Relaxed structures: amorphous Ge32As12Se28Te28

A learned potential made each cell by melting and quenching, and DFT then relaxed it at 0 K.

A cell of the glass, with its volume free (12 As, 32 Ge, 28 Se and 28 Te atoms), relaxed in r2SCAN+rVV10:
100
Lattice="14.586 0 0 0 14.586 0 0 0 14.586" pbc="T T T"
Ge 10.478 0.819 0.006
Se 2.432 2.406 0.025
Ge 4.74 2.199 0.454
As 11.27 7.653 0.529
Ge 9.728 9.575 0.618
Te 7.166 9.247 0.895
Se 10.772 13.233 0.925
Se 8.509 1.862 1.001
As 12.162 2.402 0.97
Se 4.719 0.13 1.561
Te 14.323 4.86 1.694
Ge 3.74 5.363 1.65
Se 13.783 11.331 1.745
Ge 2.295 0.679 1.802
Se 5.598 3.915 1.893
Ge 1.206 12.73 2.099
Se 4.105 7.62 2.236
Te 13.334 0.563 2.482
Te 10.257 6.513 2.617
As 10.507 3.155 2.733
Te 7.638 13.145 2.66
Te 3.564 11.073 2.78
Se 10.6 10.46 2.902
Ge 1.902 4.603 3.086
As 10.422 0.929 3.871
Te 2.452 2.285 4.034
Ge 5.614 12.195 4.016
Ge 11.311 8.374 4.084
Ge 13.158 11.683 4.077
Ge 8.928 11.597 4.309
Ge 3.552 7.543 4.535
Te 13.905 8.836 4.458
Te 12.353 3.975 4.645
Se 7.356 8.256 4.573
Te 0.778 13.277 4.748
Ge 14.282 1.542 4.832
Te 8.006 1.513 5.063
Se 1.94 5.89 5.111
Te 2.769 9.975 5.184
Ge 6.926 10.462 5.233
Te 6.478 4.612 5.422
Ge 5.634 7.018 5.701
Se 4.695 13.685 5.658
As 11.624 1.747 5.871
Se 10.277 12.729 5.922
Se 10.586 8.365 6.329
Ge 8.494 14.11 6.726
Ge 12.915 8.647 6.929
Ge 9.558 2.72 7.108
Ge 6.319 13.081 7.29
Se 6.401 10.709 7.533
Te 2.559 1.547 7.659
As 5.968 3.604 7.797
Se 5.266 7.565 7.947
Te 13.314 10.988 8.094
As 3.52 3.913 8.214
Te 13.793 4.483 8.459
Se 9.367 0.66 8.562
Ge 13.848 7.11 8.686
Se 2.011 12.563 8.673
Ge 6.409 5.725 8.986
Te 1.734 7.787 9.063
Te 9.377 10.616 9.097
Te 13.239 0.615 9.325
Te 8.929 6.256 9.267
Ge 3.34 14.387 9.419
Te 5.873 13.961 9.681
As 3.197 10.938 10.018
Ge 11.753 10.269 10.071
Ge 8.424 8.573 10.41
Te 4.269 3.191 10.635
Te 12.208 7.751 10.604
As 0.485 3.734 10.703
As 1.151 9.704 10.781
Te 5.115 5.769 11.239
Te 5.947 9.044 11.156
Ge 13.199 2.243 11.344
Ge 14.399 13.763 11.311
As 9.358 2.892 11.562
Se 2.814 -0.001 11.773
Te 9.969 0.436 12.079
Se 11.501 3.883 12.063
Se 14.413 5.638 12.075
Ge 3.263 12.254 12.173
Te 12.388 11.578 12.301
Se 9.59 8.595 12.477
Se 8.269 12.225 12.636
Se 6.036 2.188 13.033
Se 13.901 0.82 13.111
As 2.185 9.28 13.058
Ge 10.087 6.256 13.247
Ge 6.72 10.499 13.225
Se 1.401 11.533 13.497
Ge 8.078 3.316 13.692
Ge 10.225 11.623 13.822
Se 3.262 5.709 13.932
Se 4.938 11.962 13.86
Ge 0.902 5.931 14.172
Se 7.984 5.574 14.394
Te 0.17 8.394 14.461

A cell of the glass, with its volume free (12 As, 32 Ge, 28 Se and 28 Te atoms), relaxed in r2SCAN+rVV10:
100
Lattice="14.4468 0 0 0 14.4468 0 0 0 14.4468" pbc="T T T"
Ge 8.054 1.053 0.209
As 0.171 1.651 0.308
As 2.468 0.635 0.763
Ge 10.462 9.61 0.788
Se 7.852 3.293 1.093
Te 10.543 6.988 1.078
Se 0.318 4.773 1.342
Se 3.533 8.996 1.282
Te 5.706 11.741 1.319
Se 11.306 3.25 1.522
Te 13.753 8.615 1.47
Se 4.018 5.089 1.81
Te 9.414 14.027 1.869
Te 1.04 12.411 2.063
Ge 1.54 9.891 2.234
Te 6.811 7.727 2.471
Ge 14.075 1.722 2.754
Se 10.534 10.673 2.902
As 13.076 3.99 2.953
Ge 2.048 4.45 2.975
As 5.111 9.819 2.977
Ge 7.263 13.076 2.969
Ge 9.417 2.736 3.168
Te 5.469 0.483 3.629
Ge 4.84 6.457 3.564
Te 2.092 1.939 3.691
Ge 12.782 10.002 3.822
Te 12.746 14.33 3.959
Ge 6.776 2.834 4.164
Ge 9.321 7.87 4.177
Se 1.526 9.568 4.597
Te 9.582 5.104 4.681
Ge 3.046 7.712 4.811
Se 12.124 7.728 4.754
As 7.634 11.533 4.797
Te 1.452 5.683 5.183
Se 3.957 12.074 5.156
Ge 11.364 1.693 5.502
Te 5.305 4.827 5.6
Te 9.603 12.84 6
Ge 6.074 13.181 6.015
Te 13.643 3.169 6.108
Se 7.818 8.169 6.252
Se 7.82 2.34 6.391
Ge 7.851 4.983 6.741
Se 0.978 13.811 6.68
Se 4.296 8.165 6.787
Ge 4.031 10.56 6.95
Ge 12.624 8.153 7.057
Te 3.889 0.95 7.171
Te 12.92 10.721 7.374
Ge 14.145 1.12 7.65
Te 11.67 0.455 7.948
Se 14.277 6.637 7.882
Ge 10.343 11.115 7.854
Ge 12.474 4.827 8.015
Ge 9.177 8.924 8.004
Ge 6.101 1.959 8.057
Se 6.104 11.174 8.062
Se 10.929 7.445 8.541
Te 2.115 10.481 8.677
Ge 1.617 13.017 8.877
Se 5.567 3.912 9.186
Te 7.451 0.053 9.385
Se 1.028 2.145 9.376
Se 9.436 3.076 9.396
As 3.556 14.42 9.595
Ge 7.806 4.974 9.79
Ge 5.396 12.734 9.788
Ge 13.64 3.633 9.997
Te 2.919 6.556 10.023
Se 10.125 12.092 10.055
Te 8.04 8.675 10.315
Te 13.99 12.991 10.415
Ge 4.416 9.399 11.001
Ge 8.333 1.938 11.129
As 0.595 7.026 11.173
Se 12.281 2.209 11.408
Ge 9.9 10.116 11.447
Se 10.77 5.835 11.597
Ge 0.16 0.794 11.833
Se 5.585 11.617 11.815
Se 0.17 4.726 11.927
Te 12.413 9.306 11.932
Se 7.208 3.785 12.175
Se 2.209 9.767 12.302
As 3.616 6.169 12.576
Se 9.568 0.759 12.798
Te 5.586 7.784 12.91
Ge 12.035 4.188 13.038
Te 2.522 13.623 12.962
As 9.219 6.585 13.285
As 1.727 7.649 13.296
Ge 9.307 4.097 13.55
Te 5.815 0.233 13.597
Te 8.636 10.658 13.667
As 0.545 12.222 13.901
Te 4.109 2.364 13.984
Se 13.384 14.123 14.019
As 12.59 10.406 14.301

A cell of the glass, with its volume free (12 As, 32 Ge, 28 Se and 28 Te atoms), relaxed in r2SCAN+rVV10:
100
Lattice="14.4521 0 0 0 14.4521 0 0 0 14.4521" pbc="T T T"
As 2.344 1.285 0.237
Ge 7.109 4.115 0.275
Te 13.255 8.378 0.481
Te 2.556 11.051 1.041
Se 5.005 3.313 1.316
Ge 10.514 5.074 1.299
Ge 9.97 1.066 1.439
Ge 12.853 5.911 1.397
Te 2.694 6.428 1.461
Se 6.812 9.461 1.469
Se 7.666 1.707 1.737
Te 11.044 11.387 1.712
Se 1.743 2.931 1.952
Te 13.866 13.957 2.014
Ge 8.349 7.738 2.064
Se 7.185 5.712 2.785
Ge 0.518 10.726 2.816
Ge 12.553 9.609 3.038
Se 7.821 12.837 2.998
Ge 0.375 1.619 3.336
As 9.186 4.564 3.37
Ge 6.974 10.685 3.519
Te 14.173 5.314 3.644
As 10.841 0.419 3.711
Ge 10.042 8.413 3.765
As 10.049 12.489 3.844
As 12.837 3.038 3.888
Se 5.05 0.744 3.957
Te 1.275 8.395 3.984
Se 4.72 11.399 3.983
Se 10.356 6.184 4.705
Se 1.342 12.057 4.754
Se 8.822 1.134 4.881
Se 3.927 4.405 4.898
Ge 3.68 2.083 5.372
Ge 5.176 13.311 5.394
Se 1.482 1.19 5.471
Se 4.356 7.803 5.498
Te 8.17 9.437 5.486
As 13.739 12.765 5.753
Te 12.306 10.392 5.865
Ge 14.241 8.604 6.137
Se 13.23 2.558 6.219
Se 7.274 5.006 6.286
Ge 3.474 10.192 6.287
As 13.194 6.397 6.641
Se 7.13 13.04 6.715
As 11.161 3.569 6.931
Ge 9.834 1.52 6.987
Ge 5.09 4.364 7.009
As 0.919 5.198 6.966
Ge 6.316 7.754 7.11
Ge 2.674 7.017 7.157
Se 3.582 13.246 7.195
Se 11.008 13.925 7.48
Se 4.578 2.123 7.601
Te 9.788 7.473 7.832
Se 0.099 12.944 8.007
Te 1.438 9.187 8.117
As 8.829 4.997 8.192
Ge 5.534 12.436 8.391
Te 5.035 9.92 8.648
Se 8.163 1.835 8.653
Te 4.388 6.062 8.923
Te 9.319 10.963 9.042
Ge 12.099 11.042 8.955
Ge 12.785 14.27 9.06
Ge 13.05 6.611 9.156
Ge 11.557 3.168 9.33
Se 13.656 1.977 9.536
Te 0.843 5.307 9.598
As 8.651 8.584 9.925
Te 7.386 5.336 10.325
As 9.811 1.788 10.407
Se 6.03 13.566 10.416
Se 11.521 5.253 10.486
Te 12.851 8.899 10.506
Te 12.296 12.78 11.174
Ge 9.536 12.142 11.541
Te 2.391 12.303 11.54
Ge 10.484 8.155 11.622
Ge 9.016 3.708 11.915
Ge 4.924 12.205 12.087
Te 2.149 8.38 12.22
Te 6.075 9.919 12.243
Se 6.924 2.346 12.485
Te 2.63 3.034 12.694
Se 10.319 10.247 12.862
Te 5.623 6.186 13.09
Ge 1.031 10.747 13.281
Te 14 4.815 13.757
Ge 7.409 0.588 14.023
Te 14.339 0.58 13.981
Ge 4.346 8.6 14.022
Ge 0.922 7.028 14.088
Se 9.578 13.976 14.055
Ge 3.858 4.719 14.275
Te 9.459 6.945 14.284
Te 11.107 2.914 14.414
Te 5.31 13.543 14.352

A cell of the glass, with its volume free (12 As, 32 Ge, 28 Se and 28 Te atoms), relaxed in r2SCAN+rVV10:
100
Lattice="14.6688 0 0 0 14.6688 0 0 0 14.6688" pbc="T T T"
Se 8.547 8.187 0.072
Te 8.589 12.034 0.344
Ge 3.639 9.858 0.439
Ge 4.839 2.122 0.512
Se 2.396 4.336 0.605
Te 13.988 6.945 0.585
Se 14.513 13.012 0.65
Ge 1.333 2.21 0.79
Te 12.038 9.928 1.381
Se 2.993 0.848 1.817
Te 4.166 12.154 1.847
Te 8.196 0.449 1.943
Ge 1.11 5.723 2.025
Se 14.011 2.044 2.063
Se 7.096 5.497 2.366
Se 2.735 7.415 2.507
Ge 14.066 14.384 2.551
As 6.123 1.725 2.806
Ge 8.164 11.421 2.948
Te 6.137 9.531 3.093
Ge 1.817 11.474 3.21
Ge 10.33 10.074 3.328
Te 11.629 14.179 3.456
Ge 7.176 3.685 3.906
As 0.581 4.387 4.038
Ge 6.445 7.14 3.972
Te 12.711 4.977 4.083
Se 0.936 13.609 4.156
Se 9.494 3.41 4.309
Ge 4.056 6.556 4.293
Se 10.259 7.87 4.405
As 8.388 14.081 4.371
Te 14.427 8.421 4.567
Se 3.892 4.192 4.693
Te 5.885 0.057 4.91
Se 11.768 11.092 5.02
Ge 9.336 1.423 5.59
Ge 12.026 8.843 5.638
Ge 0.841 6.227 5.663
Te 3.253 11.229 5.651
Ge 11.588 0.507 5.928
As 5.964 4.053 6.015
Te 2.654 0.842 6.308
Te 6.979 6.439 6.414
Ge 12.775 4.056 6.521
Se 13.513 1.758 6.605
Te 3.023 7.294 6.676
Ge 1.27 9.6 6.755
Ge 2.185 13.091 7.246
Se 8.707 9.514 7.413
Se 14.555 12.303 7.461
Se 14.643 5.15 7.582
Te 6.528 12.825 7.559
Se 8.268 1.753 7.742
Te 11.043 13.373 7.77
Te 10.811 4.568 8.069
Te 12.448 8.13 8.081
Ge 8.623 14.165 8.435
Ge 3.076 1.665 8.753
Ge 7.302 10.73 8.911
As 11.169 2.183 9.148
Ge 10.204 8.91 9.14
Se 2.934 3.972 9.251
Se 5.495 9.246 9.396
Te 6.96 4.973 9.708
As 2.723 13.132 9.719
Se 1.33 0.415 9.832
Se 5.152 1.146 9.787
Se 0.905 9.525 9.843
Ge 0.576 11.899 9.772
Ge 5.003 3.466 10.365
Se 13.231 2.4 10.501
Se 9.224 7.254 10.544
As 10.687 10.881 10.48
Te 8.5 13.93 11.036
As 4.587 10.718 11.056
As 8.35 11.312 11.117
Te 9.605 2.911 11.191
Te 13.138 6.372 11.191
Te 13.375 12.952 11.298
Ge 2.565 9.405 11.568
Te 3.051 6.901 11.879
Ge 10.945 7.36 12.205
Ge 6.633 5.735 12.298
Ge 11.841 2.408 12.407
As 11.608 9.739 12.464
Se 5.016 3.888 12.692
Te 1.143 1.584 12.961
As 14.229 5.201 13.257
Te 5.754 9.833 13.255
Ge 14.054 14.364 13.374
Te 1.673 10.835 13.492
Se 11.777 0.341 13.649
Se 8.418 4.713 13.68
Ge 5.026 7.232 13.659
Te 5.637 0.075 13.764
Se 12.351 3.977 14.132
As 10.048 6.345 14.359
Ge 10.068 10.015 14.374
Ge 3.208 13.788 14.537

A cell of the glass, with its volume free (12 As, 32 Ge, 28 Se and 28 Te atoms), relaxed in r2SCAN+rVV10:
100
Lattice="14.563 0 0 0 14.563 0 0 0 14.563" pbc="T T T"
Ge 4.016 11.091 0.116
Ge 2.264 7.666 0.171
Te 0.566 1.909 0.364
Ge 12.081 13.856 0.626
Se 7.364 12.255 0.934
As 1.955 10.13 0.967
Se 12.911 5.567 1.273
Se 9.851 14.205 1.38
Ge 3.833 4.433 1.545
Ge 11.917 3.425 1.681
Te 6.39 4.589 1.732
Te 6.637 8.894 2.093
Ge 12.662 10.607 2.076
As 5.505 11.231 2.08
As 10.06 7.793 2.279
Se 13.388 12.839 2.402
As 13.687 1.879 2.54
Te 3.237 2.009 2.485
Te 2.768 6.624 2.671
Te 10.143 10.344 2.677
Ge 12.285 7.004 3.08
Se 10.069 3.526 3.159
Ge 9.575 1.166 3.253
Te 14.108 8.892 3.355
Se 2.421 13.097 3.426
As 0.189 3.852 3.585
Se 7.332 0.885 3.831
Ge 5.219 7.391 3.876
Ge 6.059 3.141 4.008
Ge 4.461 13.76 4.549
As 1.854 2.379 4.693
Te 3.484 9.389 4.701
Se 11.107 0.084 4.782
Se 7.734 4.489 5.184
As 12.913 3.497 5.259
Te 11.814 5.912 5.378
Ge 1.126 13.827 5.391
Te 8.535 7.54 5.737
Te 3.352 4.26 5.753
Te 5.155 11.223 5.932
Te 9.296 11.883 6.012
As 11.936 11.39 6.314
Ge 7.791 2.73 6.848
Te 1.034 11.256 6.751
Se 3.244 14.527 6.809
Ge 10.675 0.882 7.006
Te 6.141 7.55 7.109
Se 14.168 3.241 7.283
Ge 9.23 9.466 7.303
Ge 1.371 4.839 7.43
Te 0.486 7.24 7.414
Se 11.626 9.238 7.356
Se 10.245 3.095 7.505
Ge 3.271 12.261 7.55
Se 12.804 0.258 7.936
Ge 9.097 13.718 7.99
Se 6.717 13.906 7.961
Se 6.197 4.115 8.491
Ge 12.163 12.593 8.47
Se 9.263 5.866 9.055
Te 3.871 8.214 9.127
As 6.97 6.399 9.397
Te 7.988 9.404 9.639
Te 2.178 3.918 9.728
Ge 13.688 7.741 9.679
Se 10.16 12.626 9.801
Te 14.076 11.601 9.908
Se 3.795 12.272 9.92
Ge 5.693 13.775 10.131
Ge 6.411 2.852 10.522
Te 12.551 5.43 10.473
Ge 3.057 6.21 10.518
Se 4.619 1.258 10.621
Se 8.58 1.947 10.553
Ge 10.339 6.679 11.023
As 10.248 9.244 11.007
Ge 2.366 9.714 11.011
Te 12.762 0.981 11.247
Te 1.046 7.393 11.712
Se 7.218 12.864 11.765
Ge 13.372 13.123 11.871
Se 6.487 4.508 12.232
Ge 8.821 0.504 12.542
Ge 4.431 5.736 12.481
Te 4.766 9.7 12.501
Te 8.919 9.721 13.228
Te 9.343 5.788 13.287
Se 12.565 8.181 13.399
As 0.813 10.594 13.38
Se 11.568 12.156 13.394
Te 0.771 13.202 13.524
Te 2.749 4.217 13.73
Ge 12.873 1.29 13.811
Se 3.957 13.398 13.896
Ge 6.278 13.682 13.939
Se 6.929 1.34 13.954
Se 11.157 2.877 14.058
As 4.78 7.584 14.073
Ge 13.061 10.327 14.236
Ge 10.378 7.873 14.384

A cell of the glass, with its volume free (12 As, 32 Ge, 28 Se and 28 Te atoms), relaxed in r2SCAN+rVV10:
100
Lattice="14.5017 0 0 0 14.5017 0 0 0 14.5017" pbc="T T T"
Te 6.807 13.581 0.237
Se 0.274 10.286 0.393
Se 7.081 6.774 0.744
As 9.051 10.331 0.733
Se 11.002 11.732 0.804
Te 2.871 3.917 0.9
Te 7.082 2.857 1.001
Te 10.712 4.416 0.983
Ge 10.516 8.333 1.171
Te 0.093 5.943 1.466
Ge 9.221 6.33 1.774
Te 14.017 2.119 1.92
As 1.247 13.838 2.3
As 12.073 0.439 2.4
Se 3.783 7.676 2.391
Se 4.64 0.384 2.589
Se 2.368 11.663 2.617
As 13.454 12.823 2.589
Ge 5.801 6.514 2.757
Se 11.946 8.989 2.989
Se 8.769 13.887 2.995
Te 6.188 3.885 3.35
Ge 13.578 7.272 3.384
Se 5.899 11.159 3.464
Ge 4.193 12.794 3.589
As 7.128 8.041 4.148
Te 9.059 6.341 4.349
Te 8.886 1.46 4.445
As 11.535 1.81 4.418
Se 0.686 8.663 4.411
Te 2.641 3.091 4.517
Ge 2.609 7.131 4.5
Ge 7.76 12.275 4.474
Se 12.854 5.281 4.575
Ge 1.058 14.084 4.78
Ge 4.755 1.489 4.906
Se 9.351 10.553 5.035
Te 13.745 12.221 5.122
Te 0.049 1.835 5.665
Te 3.396 13.612 5.983
Ge 5.89 7.581 6.204
Te 3.689 8.895 6.239
As 12.233 0.481 6.349
Ge 3.011 5.122 6.32
Se 5.676 5.157 6.423
Ge 11.784 5.775 6.637
Te 11.313 8.314 6.745
Te 7.239 13.133 6.871
Se 10.125 4.05 6.981
Ge 8.445 10.847 7.228
Te 0.715 6.901 7.825
Ge 11.595 2.338 7.869
Te 7.133 8.762 8.211
Te 5.658 1.597 8.267
Te 0.327 11.393 8.466
Ge 13.157 5.552 8.639
Te 0.387 14.13 8.708
Se 3.019 3.808 8.779
Ge 5.466 4.24 8.993
Ge 9.925 8.342 8.982
Se 9.973 10.868 9.029
Se 10.134 0.862 9.118
Se 13.499 3.219 9.08
Ge 2.179 5.846 9.699
Se 4.003 12.552 9.854
Te 4.23 7.373 10.126
Ge 9.941 5.907 10.181
Se 12.292 6.758 10.499
Se 7.481 13.208 10.483
Ge 2.115 13.846 10.63
Ge 6.246 0.765 10.669
Ge 0.007 11.095 11.003
Se 0.593 8.81 11.092
Ge 9.759 1.857 11.21
Se 2.539 1.523 11.413
Se 7.534 2.495 11.749
Se 11.003 3.785 11.701
Ge 2.921 9.015 11.728
As 12.16 11.212 11.668
As 12.374 13.671 11.67
Ge 4.456 11.147 11.798
Te 0.885 5.187 11.864
Te 6.542 9.45 12.152
Se 5.049 4.676 12.407
Te 8.934 7.019 12.392
Ge 4.526 0.874 12.529
As 1.32 12.539 12.535
As 8.949 10.406 12.721
Ge 8.25 12.812 12.685
Te 10.31 0.026 13.152
Ge 9.081 4.434 13.329
Ge 3.014 5.488 13.343
As 13.885 13.753 13.625
Te 13.865 1.867 13.661
Se 11.957 8.16 13.736
Te 4.166 13 13.836
Se 3.122 7.906 13.889
Ge 0.263 7.882 13.982
Ge 12.617 10.46 13.99
Ge 4.886 2.89 14.063
